Relaxed surfaces of Pb3O4 (Pbam)

Miller indices refer to the conventional cell with roughly a = 6.9 Å, b = 10.0 Å, c = 3.5 Å. A slab's termination, or an adsorbate's site, needn't be the most stable one. Unless it was free, the lattice is the bulk crystal's, which may come from another functional.

A (110) slab with H added as an adsorbate (1 H, 32 O and 24 Pb atoms, net moment 1 μB), relaxed in r2SCAN with the first 20 atoms held:
57
Lattice="6.8981 0 0 0 12.1351 0 0 0 23.9929" pbc="T T F"
O 3.431 8.943 6.001
O 6.883 8.944 6.001
Pb 1.714 4.444 6.225
Pb 5.163 4.445 6.227
Pb 1.708 10.416 6.198
Pb 5.157 10.414 6.194
O 1.715 2.062 6.538
O 5.164 2.061 6.538
O 1.713 6.536 7.527
O 5.162 6.536 7.528
O 3.438 4.072 7.663
O 6.888 4.073 7.663
Pb 3.438 1.865 7.868
Pb 6.887 1.865 7.868
Pb 3.436 7.913 7.854
Pb 6.885 7.913 7.854
O 3.436 11.831 8.121
O 6.886 11.831 8.119
O 1.709 9.328 8.238
O 5.157 9.329 8.235
O 1.722 1.736 9.337
O 5.144 1.717 9.324
Pb 1.713 11.416 9.636
Pb 5.169 11.495 9.648
Pb 1.714 5.467 9.738
Pb 5.164 5.451 9.746
O 3.434 7 9.807
O 6.89 6.997 9.8
O 6.889 0.862 11.632
Pb 1.677 2.323 11.58
O 3.311 0.737 11.809
Pb 5.096 2.278 11.883
Pb 1.722 8.417 11.881
Pb 5.17 8.442 11.886
O 1.705 5.984 12.164
O 5.172 5.979 12.153
O 1.843 10.449 13.312
O 5.13 10.424 13.331
O 3.447 7.99 13.357
O 6.89 8.026 13.38
Pb 3.44 5.854 13.611
Pb 6.87 5.856 13.608
Pb 3.487 11.851 13.72
Pb 6.887 11.879 13.695
O 0.014 3.64 13.922
O 3.37 3.685 13.939
O 5.059 1.215 14.003
O 1.909 1.06 14.709
O 5.158 5.661 14.948
O 1.691 5.783 14.965
Pb 5.134 3.257 15.317
Pb 1.69 3.533 15.45
Pb 1.775 9.322 15.361
Pb 5.198 9.342 15.411
H 1.856 0.592 15.559
O 0.039 10.729 15.63
O 3.478 10.831 15.61

A (110) slab with H added as an adsorbate (1 H, 32 O and 24 Pb atoms, net moment 1 μB), relaxed in r2SCAN with the first 20 atoms held:
57
Lattice="6.8981 0 0 0 12.1351 0 0 0 23.9929" pbc="T T F"
O 3.431 8.943 6.001
O 6.883 8.944 6.001
Pb 1.714 4.444 6.225
Pb 5.163 4.445 6.227
Pb 1.708 10.416 6.198
Pb 5.157 10.414 6.194
O 1.715 2.062 6.538
O 5.164 2.061 6.538
O 1.713 6.536 7.527
O 5.162 6.536 7.528
O 3.438 4.072 7.663
O 6.888 4.073 7.663
Pb 3.438 1.865 7.868
Pb 6.887 1.865 7.868
Pb 3.436 7.913 7.854
Pb 6.885 7.913 7.854
O 3.436 11.831 8.121
O 6.886 11.831 8.119
O 1.709 9.328 8.238
O 5.157 9.329 8.235
O 1.691 1.734 9.317
O 5.17 1.723 9.315
Pb 1.719 5.363 9.626
Pb 5.161 11.486 9.641
Pb 1.713 11.5 9.66
Pb 5.182 5.531 9.847
O 0.044 6.998 9.809
O 3.397 7.017 9.842
O 3.395 0.833 11.582
Pb 1.858 8.226 11.631
O 6.855 0.684 11.766
Pb 1.643 2.287 11.788
Pb 5.139 2.273 11.773
Pb 5.2 8.633 12.022
O 1.736 6.017 12.161
O 5.302 6.136 12.225
O 3.456 8.042 13.312
O 0.082 8.129 13.368
O 5.253 10.46 13.585
Pb 0.048 5.838 13.667
Pb 3.506 5.927 13.683
H 0.516 8.988 13.665
O 1.388 10.386 13.715
Pb 3.359 11.922 13.659
Pb 6.829 12.048 13.827
O 0.027 3.671 13.908
O 3.476 3.73 13.854
O 1.643 1.287 14.028
O 5.135 1.28 14.001
O 1.75 5.738 14.972
O 5.227 5.733 14.991
Pb 1.768 3.279 15.308
Pb 5.183 3.261 15.302
Pb 5.107 9.771 15.754
O 3.394 11.165 15.826
Pb 1.617 9.882 15.927
O 6.764 11.306 15.883

A (110) slab with H added as an adsorbate (1 H, 32 O and 24 Pb atoms, net moment 1 μB), relaxed in r2SCAN with the first 20 atoms held:
57
Lattice="6.8981 0 0 0 12.1351 0 0 0 23.9929" pbc="T T F"
O 3.431 8.943 6.001
O 6.883 8.944 6.001
Pb 1.714 4.444 6.225
Pb 5.163 4.445 6.227
Pb 1.708 10.416 6.198
Pb 5.157 10.414 6.194
O 1.715 2.062 6.538
O 5.164 2.061 6.538
O 1.713 6.536 7.527
O 5.162 6.536 7.528
O 3.438 4.072 7.663
O 6.888 4.073 7.663
Pb 3.438 1.865 7.868
Pb 6.887 1.865 7.868
Pb 3.436 7.913 7.854
Pb 6.885 7.913 7.854
O 3.436 11.831 8.121
O 6.886 11.831 8.119
O 1.709 9.328 8.238
O 5.157 9.329 8.235
O 1.713 1.726 9.32
O 5.163 1.725 9.32
Pb 1.709 5.453 9.731
Pb 5.162 5.452 9.73
Pb 1.711 11.478 9.652
Pb 5.157 11.478 9.651
O 3.438 6.996 9.805
O 6.885 7.027 9.832
O 6.896 0.728 11.615
O 3.446 0.776 11.643
Pb 1.727 2.273 11.741
Pb 5.169 2.273 11.743
Pb 1.74 8.421 11.841
Pb 5.162 8.416 11.836
O 1.761 6.045 12.157
O 5.134 6.046 12.157
O 0.001 8 13.288
O 1.57 10.469 13.366
O 5.33 10.471 13.363
O 3.449 8.088 13.485
Pb 3.448 5.871 13.631
Pb 6.897 5.866 13.601
Pb 6.896 11.971 13.603
O 6.895 3.71 13.827
Pb 3.448 11.946 13.753
O 3.447 3.657 13.857
O 1.606 1.239 14.019
O 5.286 1.243 14.019
O 1.725 5.705 14.948
O 5.17 5.708 14.948
Pb 1.711 3.294 15.269
Pb 5.183 3.294 15.269
Pb 1.735 9.246 15.269
Pb 5.168 9.246 15.268
O 3.45 10.579 15.638
O 0 11.004 15.714
H 6.894 11.586 16.483

A (110) slab with H added as an adsorbate (1 H, 32 O and 24 Pb atoms, net moment 1 μB), relaxed in r2SCAN with the first 20 atoms held:
57
Lattice="6.8981 0 0 0 12.1351 0 0 0 23.9929" pbc="T T F"
O 3.431 8.943 6.001
O 6.883 8.944 6.001
Pb 1.714 4.444 6.225
Pb 5.163 4.445 6.227
Pb 1.708 10.416 6.198
Pb 5.157 10.414 6.194
O 1.715 2.062 6.538
O 5.164 2.061 6.538
O 1.713 6.536 7.527
O 5.162 6.536 7.528
O 3.438 4.072 7.663
O 6.888 4.073 7.663
Pb 3.438 1.865 7.868
Pb 6.887 1.865 7.868
Pb 3.436 7.913 7.854
Pb 6.885 7.913 7.854
O 3.436 11.831 8.121
O 6.886 11.831 8.119
O 1.709 9.328 8.238
O 5.157 9.329 8.235
O 1.71 1.724 9.331
O 5.159 1.724 9.332
Pb 1.712 11.461 9.638
Pb 5.161 11.474 9.641
Pb 1.719 5.472 9.731
Pb 5.167 5.456 9.743
O 3.439 6.999 9.795
O 6.892 7.011 9.82
O 3.419 0.786 11.67
O 6.873 0.759 11.673
Pb 1.695 2.319 11.736
Pb 5.148 2.313 11.777
Pb 5.149 8.446 11.818
Pb 1.736 8.449 11.877
O 5.12 6.055 12.122
O 1.806 6.033 12.221
O 1.715 10.584 13.232
O 5.136 10.58 13.214
O 6.873 8.217 13.339
O 3.458 8.084 13.417
Pb 3.467 5.866 13.574
Pb 3.435 11.977 13.614
Pb 6.858 11.972 13.609
Pb 6.83 5.925 13.676
O 3.37 3.652 13.836
O 1.701 1.191 13.964
O 5.14 1.219 13.957
O 0.009 3.606 13.997
O 5.01 5.656 15.032
O 1.913 5.737 15.24
Pb 5.144 9.441 15.233
Pb 1.724 3.065 15.3
Pb 5.107 3.313 15.322
Pb 1.694 9.505 15.271
O 3.429 10.942 15.469
O 6.867 10.955 15.458
H 2.158 6.262 16.011

A (110) slab (32 O and 24 Pb atoms), relaxed in r2SCAN with the first 20 atoms held:
56
Lattice="6.8981 0 0 0 12.1351 0 0 0 23.9929" pbc="T T F"
O 3.431 8.943 6.001
O 6.883 8.944 6.001
Pb 1.714 4.444 6.225
Pb 5.163 4.445 6.227
Pb 1.708 10.416 6.198
Pb 5.157 10.414 6.194
O 1.715 2.062 6.538
O 5.164 2.061 6.538
O 1.713 6.536 7.527
O 5.162 6.536 7.528
O 3.438 4.072 7.663
O 6.888 4.073 7.663
Pb 3.438 1.865 7.868
Pb 6.887 1.865 7.868
Pb 3.436 7.913 7.854
Pb 6.885 7.913 7.854
O 3.436 11.831 8.121
O 6.886 11.831 8.119
O 1.709 9.328 8.238
O 5.157 9.329 8.235
O 1.714 1.72 9.329
O 5.163 1.719 9.328
Pb 1.71 11.467 9.641
Pb 5.16 11.473 9.643
Pb 1.712 5.466 9.739
Pb 5.162 5.464 9.735
O 3.438 7.011 9.813
O 6.886 7.009 9.811
O 3.446 0.765 11.681
O 6.896 0.764 11.681
Pb 1.722 2.308 11.749
Pb 5.171 2.312 11.763
Pb 1.729 8.441 11.855
Pb 5.18 8.437 11.85
O 1.724 6.05 12.168
O 5.177 6.048 12.169
O 1.723 10.58 13.256
O 5.172 10.58 13.256
O 0.004 8.077 13.376
O 3.454 8.074 13.371
Pb 0.003 5.908 13.63
Pb 3.451 5.906 13.624
Pb 3.447 11.995 13.639
Pb 6.895 11.995 13.639
O 3.452 3.698 13.83
O 6.897 3.7 13.834
O 1.721 1.235 13.967
O 5.171 1.237 13.965
O 1.728 5.708 14.955
O 5.173 5.709 14.958
Pb 1.726 3.322 15.265
Pb 5.174 3.335 15.273
Pb 1.718 9.496 15.299
Pb 5.167 9.495 15.296
O 3.445 10.965 15.493
O 6.894 10.965 15.493

A (110) slab with H added as an adsorbate (1 H, 32 O and 24 Pb atoms), relaxed in r2SCAN with the first 28 atoms held:
57
Lattice="6.8981 0 0 0 12.1351 0 0 0 23.9929" pbc="T T F"
O 0 8.94 5.998
O 3.449 8.94 5.998
Pb 1.725 4.441 6.229
Pb 5.174 4.441 6.229
Pb 1.725 10.41 6.192
Pb 5.174 10.41 6.192
O 1.725 2.058 6.539
O 5.174 2.058 6.539
O 1.725 6.534 7.53
O 5.174 6.534 7.53
O 0 4.068 7.667
O 3.449 4.068 7.667
Pb 0 1.862 7.869
Pb 3.449 1.862 7.869
Pb 0 7.91 7.853
Pb 3.449 7.91 7.853
O 0 11.829 8.118
O 3.449 11.829 8.118
O 1.725 9.326 8.232
O 5.174 9.326 8.232
O 1.725 1.715 9.329
O 5.174 1.715 9.329
Pb 1.725 11.464 9.639
Pb 5.174 11.464 9.639
Pb 1.725 5.464 9.741
Pb 5.174 5.464 9.741
O 0 7.008 9.811
O 3.449 7.008 9.811
O 0.003 0.777 11.664
O 3.448 0.777 11.663
Pb 1.726 2.312 11.699
Pb 5.175 2.304 11.723
Pb 1.726 8.482 11.924
Pb 5.174 8.474 11.86
O 5.173 6.051 12.146
O 1.725 6.012 12.284
O 1.726 10.578 13.283
O 5.175 10.575 13.267
O 3.465 8.111 13.409
O 6.883 8.112 13.408
Pb 3.493 5.901 13.611
Pb 6.854 5.901 13.611
Pb 3.466 11.996 13.64
Pb 6.883 11.997 13.641
O 0.057 3.694 13.941
O 3.395 3.693 13.939
O 1.726 1.22 13.988
O 5.173 1.256 13.978
O 5.173 5.706 14.99
O 1.726 5.831 15.166
Pb 1.726 3.072 15.31
Pb 5.174 3.315 15.318
Pb 5.176 9.488 15.312
Pb 1.726 9.553 15.348
O 3.456 10.978 15.528
O 6.896 10.978 15.528
H 1.728 6.466 15.893

A (110) slab with H added as an adsorbate (1 H, 32 O and 24 Pb atoms), relaxed in r2SCAN with the first 28 atoms held:
57
Lattice="6.8981 0 0 0 12.1351 0 0 0 23.9929" pbc="T T F"
O 0 8.94 5.998
O 3.449 8.94 5.998
Pb 1.725 4.441 6.229
Pb 5.174 4.441 6.229
Pb 1.725 10.41 6.192
Pb 5.174 10.41 6.192
O 1.725 2.058 6.539
O 5.174 2.058 6.539
O 1.725 6.534 7.53
O 5.174 6.534 7.53
O 0 4.068 7.667
O 3.449 4.068 7.667
Pb 0 1.862 7.869
Pb 3.449 1.862 7.869
Pb 0 7.91 7.853
Pb 3.449 7.91 7.853
O 0 11.829 8.118
O 3.449 11.829 8.118
O 1.725 9.326 8.232
O 5.174 9.326 8.232
O 1.725 1.715 9.329
O 5.174 1.715 9.329
Pb 1.725 11.464 9.639
Pb 5.174 11.464 9.639
Pb 1.725 5.464 9.741
Pb 5.174 5.464 9.741
O 0 7.008 9.811
O 3.449 7.008 9.811
Pb 1.718 2.365 11.566
O 0.076 0.822 11.761
O 3.362 0.825 11.763
Pb 5.168 2.298 11.834
Pb 1.731 8.424 11.828
Pb 5.18 8.451 11.849
O 1.73 6.034 12.161
O 5.18 6.033 12.157
O 5.17 10.492 13.286
O 1.72 10.565 13.263
O 0.01 8.076 13.357
O 3.453 8.075 13.355
Pb 3.465 5.903 13.61
Pb 6.895 5.902 13.61
Pb 3.476 11.896 13.681
Pb 6.862 11.895 13.679
O 0.05 3.685 13.915
O 3.411 3.686 13.915
O 5.172 1.186 14
O 1.721 1.038 14.628
O 5.18 5.694 14.957
O 1.731 5.811 14.97
Pb 5.178 3.31 15.303
Pb 1.717 9.353 15.294
Pb 1.73 3.561 15.426
Pb 5.165 9.379 15.365
H 1.725 0.603 15.498
O 0 10.834 15.566
O 3.434 10.834 15.567

A (110) slab with H added as an adsorbate (1 H, 32 O and 24 Pb atoms, net moment 1 μB), relaxed in HSE06+D4 with the first 28 atoms held:
57
Lattice="6.8981 0 0 0 12.1351 0 0 0 23.9929" pbc="T T F"
O 0 8.94 5.998
O 3.449 8.94 5.998
Pb 1.725 4.441 6.229
Pb 5.174 4.441 6.229
Pb 1.725 10.41 6.192
Pb 5.174 10.41 6.192
O 1.725 2.058 6.539
O 5.174 2.058 6.539
O 1.725 6.534 7.53
O 5.174 6.534 7.53
O 0 4.068 7.667
O 3.449 4.068 7.667
Pb 0 1.862 7.869
Pb 3.449 1.862 7.869
Pb 0 7.91 7.853
Pb 3.449 7.91 7.853
O 0 11.829 8.118
O 3.449 11.829 8.118
O 1.725 9.326 8.232
O 5.174 9.326 8.232
O 1.725 1.715 9.329
O 5.174 1.715 9.329
Pb 1.725 11.464 9.639
Pb 5.174 11.464 9.639
Pb 1.725 5.464 9.741
Pb 5.174 5.464 9.741
O 0 7.008 9.811
O 3.449 7.008 9.811
O 0.008 0.799 11.609
O 3.451 0.797 11.61
Pb 1.73 2.318 11.636
Pb 5.177 2.31 11.665
Pb 5.18 8.478 11.802
Pb 1.73 8.493 11.866
O 5.177 6.059 12.104
O 1.727 6.015 12.251
O 1.732 10.605 13.211
O 5.18 10.604 13.196
O 3.467 8.092 13.317
O 6.888 8.092 13.318
Pb 3.497 5.923 13.54
Pb 6.858 5.921 13.542
Pb 3.473 12.017 13.567
Pb 6.887 12.016 13.565
O 1.729 1.223 13.923
O 5.18 1.259 13.91
O 0.063 3.751 13.868
O 3.396 3.751 13.856
O 5.176 5.729 14.89
O 1.732 5.884 15.066
Pb 1.732 3.083 15.2
Pb 5.175 3.337 15.211
Pb 5.183 9.532 15.229
Pb 1.732 9.601 15.265
O 0.005 10.999 15.439
O 3.46 10.997 15.44
H 1.734 6.518 15.79

A (110) slab (32 O and 24 Pb atoms), relaxed in HSE06+D4 with the first 28 atoms held:
56
Lattice="6.8981 0 0 0 12.1351 0 0 0 23.9929" pbc="T T F"
O 0 8.94 5.998
O 3.449 8.94 5.998
Pb 1.725 4.441 6.229
Pb 5.174 4.441 6.229
Pb 1.725 10.41 6.192
Pb 5.174 10.41 6.192
O 1.725 2.058 6.539
O 5.174 2.058 6.539
O 1.725 6.534 7.53
O 5.174 6.534 7.53
O 0 4.068 7.667
O 3.449 4.068 7.667
Pb 0 1.862 7.869
Pb 3.449 1.862 7.869
Pb 0 7.91 7.853
Pb 3.449 7.91 7.853
O 0 11.829 8.118
O 3.449 11.829 8.118
O 1.725 9.326 8.232
O 5.174 9.326 8.232
O 1.725 1.715 9.329
O 5.174 1.715 9.329
Pb 1.725 11.464 9.639
Pb 5.174 11.464 9.639
Pb 1.725 5.464 9.741
Pb 5.174 5.464 9.741
O 0 7.008 9.811
O 3.449 7.008 9.811
O 0 0.789 11.625
O 3.449 0.789 11.625
Pb 1.725 2.325 11.693
Pb 5.174 2.325 11.693
Pb 1.725 8.44 11.782
Pb 5.174 8.44 11.782
O 1.725 6.08 12.114
O 5.174 6.08 12.114
O 1.725 10.631 13.173
O 5.174 10.631 13.173
O 0 8.076 13.281
O 3.449 8.076 13.281
Pb 0 5.942 13.556
Pb 3.449 5.942 13.556
Pb 0 12.031 13.552
Pb 3.449 12.031 13.552
O 0 3.761 13.743
O 3.449 3.761 13.743
O 1.725 1.253 13.878
O 5.174 1.253 13.878
O 1.725 5.741 14.858
O 5.174 5.741 14.858
Pb 1.725 3.37 15.158
Pb 5.174 3.37 15.158
Pb 1.725 9.556 15.196
Pb 5.174 9.556 15.196
O 0 11.012 15.382
O 3.449 11.012 15.382

A (110) slab with H added as an adsorbate (1 H, 32 O and 24 Pb atoms), relaxed in HSE06+D4 with the first 28 atoms held:
57
Lattice="6.8981 0 0 0 12.1351 0 0 0 23.9929" pbc="T T F"
O 0 8.94 5.998
O 3.449 8.94 5.998
Pb 1.725 4.441 6.229
Pb 5.174 4.441 6.229
Pb 1.725 10.41 6.192
Pb 5.174 10.41 6.192
O 1.725 2.058 6.539
O 5.174 2.058 6.539
O 1.725 6.534 7.53
O 5.174 6.534 7.53
O 0 4.068 7.667
O 3.449 4.068 7.667
Pb 0 1.862 7.869
Pb 3.449 1.862 7.869
Pb 0 7.91 7.853
Pb 3.449 7.91 7.853
O 0 11.829 8.118
O 3.449 11.829 8.118
O 1.725 9.326 8.232
O 5.174 9.326 8.232
O 1.725 1.715 9.329
O 5.174 1.715 9.329
Pb 1.725 11.464 9.639
Pb 5.174 11.464 9.639
Pb 1.725 5.464 9.741
Pb 5.174 5.464 9.741
O 0 7.008 9.811
O 3.449 7.008 9.811
O 0.004 0.796 11.629
O 3.445 0.797 11.629
Pb 1.724 2.334 11.669
Pb 5.174 2.327 11.705
Pb 1.723 8.483 11.826
Pb 5.174 8.474 11.762
O 5.176 6.076 12.085
O 1.721 6.033 12.226
O 1.724 10.628 13.149
O 5.173 10.628 13.134
O 3.467 8.157 13.302
O 6.88 8.154 13.306
Pb 3.493 5.923 13.53
Pb 6.855 5.923 13.53
Pb 3.465 12.008 13.534
Pb 6.882 12.006 13.534
O 0.05 3.682 13.831
O 3.4 3.68 13.833
O 1.724 1.201 13.899
O 5.174 1.231 13.885
O 5.177 5.711 14.882
O 1.72 5.855 15.074
Pb 5.173 9.487 15.133
Pb 1.724 3.079 15.184
Pb 5.175 3.339 15.207
Pb 1.725 9.559 15.172
O 3.452 10.985 15.357
O 6.894 10.983 15.357
H 1.718 6.419 15.854
